Relaxed structures: P63/mmc PtSb(10-11) on P42/mnm SnO2(110)

3 cells of PtSb(10-11) on 4 of SnO2(110), with [01-1-1] along [1-12]; the film is strained by +2.7% and +1.9% in the plane and −2.6% along its normal. The learned potential PET-MAD placed the film on the substrate, for up to three pairs of terminations. DFT then relaxed up to 6 Å on each side of the interface, with the rest of the substrate held and the rest of the film rigid, and the same atoms of each slab alone.

The interface (96 O, 24 Pt, 24 Sb and 48 Sn atoms), relaxed in r2SCAN+rVV10:
192
Lattice="6.4097 6.7203 0 -6.4097 6.7203 0 0 0 44.8" pbc="T T F"
O -0.001 0 7.085
O -3.206 6.721 7.085
O -0.001 6.721 7.085
O 3.204 6.721 7.085
O -1.602 2.111 8.258
O 1.602 2.111 8.258
O -1.603 4.6 8.255
O 1.602 4.6 8.255
Sn -4.808 6.716 8.25
Sn -1.603 6.716 8.25
Sn 1.602 6.716 8.25
Sn 4.807 6.716 8.25
O -1.602 8.831 8.258
O 1.602 8.831 8.258
O -1.603 11.32 8.255
O 1.602 11.32 8.255
Sn -0.001 3.356 8.521
Sn -3.206 10.076 8.521
Sn -0.001 10.076 8.521
Sn 3.204 10.076 8.521
O -3.203 6.716 9.698
O 0.001 6.716 9.698
O 3.206 6.716 9.698
O 0.001 13.437 9.698
O -0.001 3.359 10.514
O 3.204 3.359 10.514
O 0 10.08 10.514
O 3.204 10.08 10.514
Sn -3.205 6.718 11.744
Sn 0 6.718 11.744
Sn 3.205 6.718 11.744
Sn 0 13.438 11.744
Sn -1.603 3.358 11.833
Sn 1.602 3.358 11.833
O -4.807 5.403 11.792
O -1.602 5.403 11.792
O 1.602 5.403 11.792
O 4.807 5.403 11.792
O -4.807 8.033 11.791
O -1.602 8.033 11.791
O 1.602 8.033 11.791
O 4.807 8.033 11.791
Sn -1.603 10.078 11.833
Sn 1.602 10.078 11.833
O -3.205 3.36 13.09
O 0 3.36 13.09
O 3.205 3.36 13.09
O 0 10.08 13.09
O 0 0 13.838
O -3.205 6.72 13.838
O 0 6.72 13.838
O 3.205 6.72 13.838
O -1.602 2.054 15.144
O 1.602 2.054 15.144
Sn -3.205 3.36 15.144
Sn 0 3.36 15.144
Sn 3.205 3.36 15.144
O -1.602 4.666 15.144
O 1.602 4.666 15.144
Sn -4.807 6.72 15.144
Sn -1.602 6.72 15.144
Sn 1.602 6.72 15.144
Sn 4.807 6.72 15.144
O -1.602 8.774 15.144
O 1.602 8.774 15.144
Sn 0 10.08 15.144
O -1.602 11.386 15.144
O 1.602 11.386 15.144
O 0 0 16.45
O -3.205 6.72 16.45
O 0 6.72 16.45
O 3.205 6.72 16.45
O -3.205 3.36 17.198
O 0 3.36 17.198
O 3.205 3.36 17.198
O 0 10.08 17.198
Sn 0 0 18.504
Sn -1.602 3.36 18.504
Sn 1.602 3.36 18.504
O -4.807 5.414 18.504
O -1.602 5.414 18.504
O 1.602 5.414 18.504
O 4.807 5.414 18.504
Sn -3.205 6.72 18.504
Sn 0 6.72 18.504
Sn 3.205 6.72 18.504
O -4.807 8.026 18.504
O -1.602 8.026 18.504
O 1.602 8.026 18.504
O 4.807 8.026 18.504
Sn -1.602 10.08 18.504
Sn 1.602 10.08 18.504
O -3.205 3.36 19.81
O 0 3.36 19.81
O 3.205 3.36 19.81
O 0 10.08 19.81
O 0 0 20.558
O -3.205 6.72 20.558
O 0 6.72 20.558
O 3.205 6.72 20.558
Sn -0.003 3.358 21.845
O 1.602 8.774 21.846
Sn -3.202 10.079 21.845
O 1.602 11.394 21.831
O -1.608 2.053 21.87
O 1.603 2.051 21.868
O -1.604 4.663 21.854
O 1.603 4.659 21.859
Sn -4.807 6.718 21.891
Sn -1.61 6.717 21.869
Sn 1.602 6.72 21.856
Sn 4.815 6.717 21.869
O -1.597 8.773 21.87
Sn 0.006 10.083 21.85
Sn 3.198 10.083 21.85
O -1.601 11.384 21.854
O -3.202 6.714 23.214
O -0.004 6.694 23.161
O 3.208 6.693 23.16
O -0.003 13.434 23.214
O -0.011 3.335 23.888
O -3.233 3.435 23.89
O -3.194 10.055 23.888
O 0.028 10.155 23.889
O 1.603 8.085 24.964
O 1.603 5.346 25.141
Sn 1.602 3.308 25.156
Sn -1.639 3.382 25.154
O -1.542 5.427 25.244
O 4.746 5.426 25.244
Sn 0.026 6.763 25.204
Sn 3.178 6.763 25.204
O -1.568 8.041 25.213
O 4.772 8.042 25.213
Sn -1.566 10.102 25.154
O -4.808 5.433 25.303
Sn -3.182 6.715 25.296
Sn 6.385 6.715 25.296
O -4.808 8.013 25.273
Sn 1.602 10.117 25.261
O -0.031 3.3 26.479
O -3.166 3.358 26.522
O -3.174 10.021 26.479
O -0.039 10.079 26.522
Pt 1.6 6.356 27.477
Pt -2.788 6.683 27.986
Pt 5.991 6.683 27.986
Sb -0.402 2.47 28.34
Sb -2.807 9.191 28.34
Pt -2.656 3.88 28.73
Sb 1.598 8.657 28.659
Pt -0.553 10.601 28.731
Sb -0.546 5.785 28.932
Sb 3.747 5.787 28.931
Pt 1.601 4.042 29.049
Sb -4.809 5.499 29.015
Pt -4.814 8.239 30.279
Pt -0.479 8.237 30.336
Pt 3.672 8.238 30.337
Sb -2.639 4.046 31.39
Sb -0.574 10.766 31.391
Sb 1.598 3.955 31.61
Pt -4.811 5.831 31.66
Pt -0.489 5.81 31.675
Pt 3.685 5.809 31.674
Sb -0.542 0.989 31.898
Sb -2.674 7.71 31.898
Sb 1.597 7.679 31.965
Pt -0.539 3.536 33.16
Pt -2.675 10.257 33.16
Pt 1.598 10.257 33.16
Sb -4.814 6.049 34.468
Sb -0.541 6.049 34.468
Sb 3.732 6.049 34.468
Pt -0.539 1.179 34.669
Pt -2.676 7.899 34.669
Pt 1.597 7.899 34.669
Sb -2.675 3.002 34.808
Sb 1.599 3.002 34.808
Sb -0.538 9.722 34.808
Pt -2.679 5.518 36.12
Pt 1.594 5.518 36.12
Pt -0.543 12.239 36.12
Sb -0.542 1.36 37.394
Pt -2.678 2.992 37.378
Pt 1.595 2.992 37.378
Sb -2.678 8.08 37.394
Sb 1.595 8.08 37.394
Pt -0.542 9.712 37.378
Sb -0.54 4.734 37.78
Sb 3.733 4.734 37.78
Sb 1.597 11.454 37.78

The strained slab of P63/mmc PtSb(10-11) alone (24 Pt and 24 Sb atoms), relaxed in r2SCAN+rVV10:
48
Lattice="6.4097 6.7203 0 -6.4097 6.7203 0 0 0 23.04" pbc="T T F"
Sb -0.547 2.49 6.574
Pt -2.578 6.427 6.607
Pt 1.485 6.425 6.604
Sb -2.672 8.888 7.237
Sb 1.579 8.886 7.238
Pt -2.646 3.783 7.554
Pt 1.552 3.783 7.553
Sb -4.753 5.588 7.636
Sb 3.66 5.589 7.636
Pt 5.863 6.929 7.704
Pt -0.547 10.66 7.653
Sb -0.546 5.499 7.819
Pt -4.745 8.193 9.046
Pt 3.655 8.193 9.048
Pt -0.545 8.248 9.065
Sb -2.677 3.919 10.224
Sb 1.588 3.918 10.223
Pt -4.736 5.742 10.344
Pt 3.645 5.742 10.344
Sb -0.545 10.718 10.275
Pt -0.545 5.795 10.46
Sb -0.545 0.867 10.603
Sb -2.679 7.662 10.655
Sb 1.589 7.661 10.656
Pt -0.544 3.477 11.902
Pt -2.68 10.197 11.902
Pt 1.593 10.197 11.902
Sb -4.819 5.989 13.211
Sb -0.546 5.989 13.211
Sb 3.727 5.989 13.211
Pt -0.544 1.119 13.411
Pt -2.681 7.84 13.411
Pt 1.592 7.84 13.411
Sb -2.68 2.942 13.551
Sb 1.593 2.942 13.551
Sb -0.543 9.663 13.551
Pt -2.684 5.459 14.862
Pt 1.589 5.459 14.862
Pt -0.548 12.179 14.862
Sb -0.547 1.3 16.137
Pt -2.684 2.932 16.12
Pt 1.589 2.932 16.12
Sb -2.684 8.021 16.137
Sb 1.59 8.021 16.137
Pt -0.547 9.652 16.12
Sb -0.545 4.674 16.523
Sb 3.728 4.674 16.523
Sb 1.592 11.395 16.523

The interface (96 O, 24 Pt, 24 Sb and 48 Sn atoms), relaxed in r2SCAN+rVV10:
192
Lattice="6.4097 6.7203 0 -6.4097 6.7203 0 0 0 44.8" pbc="T T F"
O -0.001 0 7.009
O -3.206 6.721 7.009
O -0.001 6.721 7.009
O 3.204 6.721 7.009
O -1.602 2.111 8.182
O 1.602 2.111 8.182
O -1.603 4.6 8.18
O 1.602 4.6 8.18
Sn -4.808 6.716 8.175
Sn -1.603 6.716 8.175
Sn 1.602 6.716 8.175
Sn 4.807 6.716 8.175
O -1.602 8.831 8.182
O 1.602 8.831 8.182
O -1.603 11.32 8.18
O 1.602 11.32 8.18
Sn -0.001 3.356 8.445
Sn -3.206 10.076 8.445
Sn -0.001 10.076 8.445
Sn 3.204 10.076 8.445
O -3.203 6.716 9.622
O 0.001 6.716 9.622
O 3.206 6.716 9.622
O 0.001 13.437 9.622
O -0.001 3.359 10.438
O 3.204 3.359 10.438
O 0 10.08 10.438
O 3.204 10.08 10.438
O -4.807 5.403 11.717
O -1.602 5.403 11.717
O 1.602 5.403 11.717
O 4.807 5.403 11.717
Sn -3.205 6.718 11.669
Sn 0 6.718 11.669
Sn 3.205 6.718 11.669
O -4.807 8.033 11.716
O -1.602 8.033 11.716
O 1.602 8.033 11.716
O 4.807 8.033 11.716
Sn 0 13.438 11.669
Sn -1.603 3.358 11.758
Sn 1.602 3.358 11.758
Sn -1.603 10.078 11.758
Sn 1.602 10.078 11.758
O -3.205 3.36 13.015
O 0 3.36 13.015
O 3.205 3.36 13.015
O 0 10.08 13.015
O 0 0 13.763
O -3.205 6.72 13.763
O 0 6.72 13.763
O 3.205 6.72 13.763
O -1.602 2.054 15.069
O 1.602 2.054 15.069
Sn -3.205 3.36 15.069
Sn 0 3.36 15.069
Sn 3.205 3.36 15.069
O -1.602 4.666 15.069
O 1.602 4.666 15.069
Sn -4.807 6.72 15.069
Sn -1.602 6.72 15.069
Sn 1.602 6.72 15.069
Sn 4.807 6.72 15.069
O -1.602 8.774 15.069
O 1.602 8.774 15.069
Sn 0 10.08 15.069
O -1.602 11.386 15.069
O 1.602 11.386 15.069
O 0 0 16.375
O -3.205 6.72 16.375
O 0 6.72 16.375
O 3.205 6.72 16.375
O -3.205 3.36 17.123
O 0 3.36 17.123
O 3.205 3.36 17.123
O 0 10.08 17.123
Sn 0 0 18.429
Sn -1.602 3.36 18.429
Sn 1.602 3.36 18.429
O -4.807 5.414 18.429
O -1.602 5.414 18.429
O 1.602 5.414 18.429
O 4.807 5.414 18.429
Sn -3.205 6.72 18.429
Sn 0 6.72 18.429
Sn 3.205 6.72 18.429
O -4.807 8.026 18.429
O -1.602 8.026 18.429
O 1.602 8.026 18.429
O 4.807 8.026 18.429
Sn -1.602 10.08 18.429
Sn 1.602 10.08 18.429
O -3.205 3.36 19.735
O 0 3.36 19.735
O 3.205 3.36 19.735
O 0 10.08 19.735
O 0 0 20.483
O -3.205 6.72 20.483
O 0 6.72 20.483
O 3.205 6.72 20.483
Sn 3.204 3.365 21.743
O -1.603 2.05 21.786
O 1.601 2.057 21.785
Sn -0.004 3.356 21.768
O -1.605 4.658 21.798
O 1.596 4.666 21.785
Sn -4.83 6.719 21.767
Sn -1.58 6.719 21.767
Sn 1.616 6.718 21.842
Sn 4.794 6.718 21.842
O -1.601 8.777 21.785
O 1.603 8.771 21.786
Sn 0.004 10.076 21.768
Sn 3.205 10.071 21.782
O -1.596 11.386 21.785
O 1.605 11.378 21.798
O -3.205 6.704 23.014
O -0.001 6.717 23.133
O 0.001 13.437 23.133
O 3.205 6.746 23.19
O -0.015 3.337 23.821
O 3.204 3.419 23.767
O 3.204 10.005 23.85
O 0.013 10.057 23.82
Sn 1.626 3.349 25.042
Sn -3.205 6.726 24.996
O -4.777 8.03 24.991
O -1.634 8.03 24.992
Sn -1.627 10.069 25.041
Sn -1.594 3.353 25.121
O -4.749 5.384 25.07
O -1.662 5.383 25.071
O 1.581 5.4 25.135
O 4.826 5.4 25.135
Sn 1.592 10.074 25.12
Sn -6.369 6.712 25.233
Sn -0.042 6.712 25.233
O 1.567 8.049 25.266
O 4.84 8.049 25.267
Sn 3.204 6.702 25.354
O 0.098 3.471 26.444
O -3.205 9.869 26.39
O -0.099 10.192 26.443
O -3.207 3.447 26.503
Pt -5.441 6.727 27.893
Pt -0.975 6.724 27.895
Sb 0.739 4.686 28.042
Sb -0.745 11.41 28.037
Sb -3.212 4.774 28.115
Pt 3.202 6.31 28.096
Sb -3.208 8.369 28.09
Sb -1.214 1.397 28.427
Sb 1.205 8.116 28.427
Pt 3.19 3.868 29.622
Pt -1.138 3.859 29.711
Pt 1.122 10.576 29.711
Sb -5.324 6.419 30.768
Sb -1.099 6.42 30.769
Sb 3.198 6.283 30.876
Pt -1.135 1.397 31.092
Pt 1.121 8.116 31.092
Pt -3.211 8.221 31.072
Sb 1.046 3.301 31.308
Sb -1.064 10.024 31.305
Sb 3.197 10.03 31.38
Pt 1.006 5.822 32.525
Pt 5.388 5.824 32.524
Pt -3.213 5.914 32.571
Sb -1.078 1.704 33.825
Sb -3.214 8.424 33.825
Sb 1.059 8.424 33.825
Pt -3.21 3.547 34.065
Pt 1.063 3.547 34.065
Pt -1.073 10.268 34.065
Sb -1.074 5.379 34.227
Sb 3.199 5.379 34.227
Sb 1.062 12.099 34.227
Pt 1.053 1.126 35.438
Pt -1.084 7.846 35.438
Pt 3.189 7.846 35.438
Sb -3.201 3.813 36.726
Sb 1.072 3.813 36.726
Sb -1.065 10.533 36.726
Pt -1.06 5.549 36.925
Pt 3.213 5.549 36.925
Pt 1.077 12.269 36.925
Sb -3.201 7.18 37.305
Sb 1.072 7.18 37.305
Sb 5.346 7.18 37.305
Pt -1.067 2.939 37.812
Pt -3.204 9.659 37.812
Pt 1.069 9.659 37.812

The strained slab of P63/mmc PtSb(10-11) alone (24 Pt and 24 Sb atoms), relaxed in r2SCAN+rVV10:
48
Lattice="6.4097 6.7203 0 -6.4097 6.7203 0 0 0 23.04" pbc="T T F"
Sb -3.22 4.632 6.569
Sb 1.053 4.632 6.569
Sb -1.084 11.352 6.569
Sb -1.083 1.267 6.941
Sb -3.22 7.987 6.94
Sb 1.053 7.987 6.94
Pt -5.356 6.335 7.039
Pt -1.083 6.335 7.039
Pt 3.19 6.335 7.039
Pt -1.085 3.791 8.244
Pt 3.189 3.791 8.244
Pt 1.052 10.511 8.244
Sb -5.355 6.309 9.593
Sb -1.082 6.309 9.593
Sb 3.191 6.309 9.593
Pt -1.082 1.385 9.684
Pt -3.219 8.105 9.684
Pt 1.055 8.105 9.684
Sb 1.053 3.266 9.882
Sb -1.083 9.986 9.882
Sb 3.19 9.986 9.882
Pt -3.218 5.8 11.225
Pt 1.055 5.8 11.225
Pt 5.328 5.8 11.225
Sb -1.083 1.634 12.46
Sb -3.22 8.354 12.46
Sb 1.053 8.354 12.46
Pt -3.215 3.478 12.7
Pt 1.058 3.478 12.7
Pt -1.079 10.198 12.7
Sb -1.08 5.309 12.861
Sb 3.193 5.309 12.861
Sb 1.056 12.03 12.861
Pt -5.362 7.776 14.073
Pt -1.089 7.776 14.073
Pt 3.184 7.776 14.073
Sb -3.207 3.743 15.361
Sb 1.066 3.743 15.361
Sb -1.07 10.463 15.361
Pt -1.065 5.479 15.56
Pt 3.208 5.479 15.56
Pt 1.071 12.2 15.56
Sb -3.206 7.111 15.94
Sb 1.067 7.111 15.94
Sb 5.34 7.111 15.94
Pt -1.073 2.869 16.447
Pt -3.209 9.589 16.447
Pt 1.064 9.589 16.447
